Relaxed surfaces of AgFe2CuTe4 (I-4)

Miller indices refer to the conventional cell with roughly a = 6.0 Å, c = 12.0 Å. A slab's termination, or an adsorbate's site, needn't be the most stable one. Unless it was free, the lattice is the bulk crystal's, which may come from another functional.

A (112) slab (3 Ag, 3 Cu, 6 Fe and 12 Te atoms, net moment 0.2 μB), relaxed in r2SCAN+rVV10 with the first 8 atoms held:
24
Lattice="7.3027 0 0 0 8.608 0 0 0 22.2735" pbc="T T F"
Te 3.512 2.034 10.677
Te 0.058 4.307 10.679
Te 3.508 6.574 10.682
Te 7.221 8.605 10.87
Fe 4.766 0 11.596
Fe 1.115 2.152 11.596
Ag 4.766 4.304 11.596
Cu 1.115 6.456 11.596
Te 2.665 8.581 7.151
Te 6.056 2.26 7.289
Te 6.038 6.327 7.262
Te 2.453 4.272 7.363
Fe 0.003 4.288 8.049
Fe 3.626 6.435 8.047
Cu 3.649 2.115 8.074
Ag 0.091 8.603 8.057
Fe 2.155 4.409 13.017
Fe 5.848 6.473 13.072
Ag 2.161 8.602 13.188
Cu 5.702 2.395 13.531
Te 0.916 2.388 14.123
Te 4.796 0.062 14.154
Te 0.881 6.319 14.249
Te 4.475 4.513 14.336

A (123) slab (5 Ag, 5 Cu, 10 Fe and 20 Te atoms, net moment 0.6 μB), relaxed in r2SCAN+rVV10 with the first 15 atoms held:
40
Lattice="7.3027 0 0 -2.5367 13.372 0 0 0 25.3588" pbc="T T F"
Te 3.484 4.239 10.855
Cu 3.344 13.102 11.117
Te -0.365 2.043 11.444
Fe -0.307 11.024 11.677
Te 0.951 13.226 12.03
Fe 3.344 8.946 12.236
Te 4.54 11.216 12.377
Ag -0.307 6.868 12.796
Te 0.947 9.299 13.093
Cu 3.344 4.79 13.355
Te 4.401 7.104 13.682
Fe -0.307 2.712 13.915
Te 0.951 4.914 14.269
Fe 3.344 0.634 14.474
Te 4.54 2.905 14.616
Te 5.888 3.063 7.749
Te 2.55 0.738 7.972
Te 3.654 12.559 8.551
Fe 4.786 1.3 9.151
Te -0.338 10.298 9.246
Fe -1.288 12.7 9.703
Te 3.496 8.064 9.854
Fe 5.934 3.991 10.051
Te 0.03 6.169 10.093
Ag 2.322 10.616 10.091
Ag 2.213 1.858 10.462
Cu -1.358 8.308 10.59
Fe 2.28 6.452 11.576
Ag 4.203 11.658 15.133
Te 0.856 0.802 15.154
Cu 0.81 9.873 15.628
Te 1.702 12.231 16
Cu 1.043 3.094 16.151
Fe 4.492 7.763 16.231
Te -1.563 9.918 16.53
Ag 3.697 4.77 16.576
Fe 0.895 5.687 16.804
Te 2.034 7.978 16.877
Te 5.826 6.141 17.638
Te 1.79 3.887 18.36

A (102) slab (5 Ag, 5 Cu, 10 Fe and 20 Te atoms), relaxed in r2SCAN+rVV10 with the first 8 atoms held:
40
Lattice="6.0868 0 0 0 16.9534 0 0 0 23.1041" pbc="T T F"
Te 1.603 3.913 11.436
Fe 3.043 1.788 11.554
Fe 3.043 6.027 11.554
Cu 3.043 10.265 11.554
Te 1.441 12.267 11.556
Ag 3.043 14.503 11.554
Te 1.436 16.737 11.555
Te 1.607 8.144 11.668
Te 1.438 4.288 7.138
Te 1.443 16.526 7.308
Te 1.944 8.237 7.406
Te 1.577 12.27 7.493
Ag 2.023 1.965 8.534
Cu 2.139 14.489 8.626
Fe 2.003 6.061 8.834
Fe 1.978 10.23 9.02
Cu 0.122 3.93 9.287
Ag 0.004 8.141 9.35
Te 4.635 14.53 9.283
Fe 6.085 16.666 9.349
Fe 6.071 12.431 9.427
Te 4.65 1.847 9.532
Te 4.508 5.907 9.5
Te 4.525 10.39 9.472
Te 4.529 1.652 13.603
Te 4.495 5.989 13.639
Te 4.638 10.237 13.623
Fe 6.042 8.057 13.732
Fe 6.056 12.358 13.708
Te 4.63 14.505 13.8
Cu 0.084 16.581 13.76
Ag 0.179 3.865 13.869
Fe 2.021 14.588 14.182
Fe 2.039 1.691 14.279
Ag 1.91 10.086 14.37
Cu 2.274 5.737 14.886
Te 1.552 12.55 15.658
Te 1.682 16.567 15.76
Te 1.279 7.829 15.852
Te 1.836 3.535 16.015
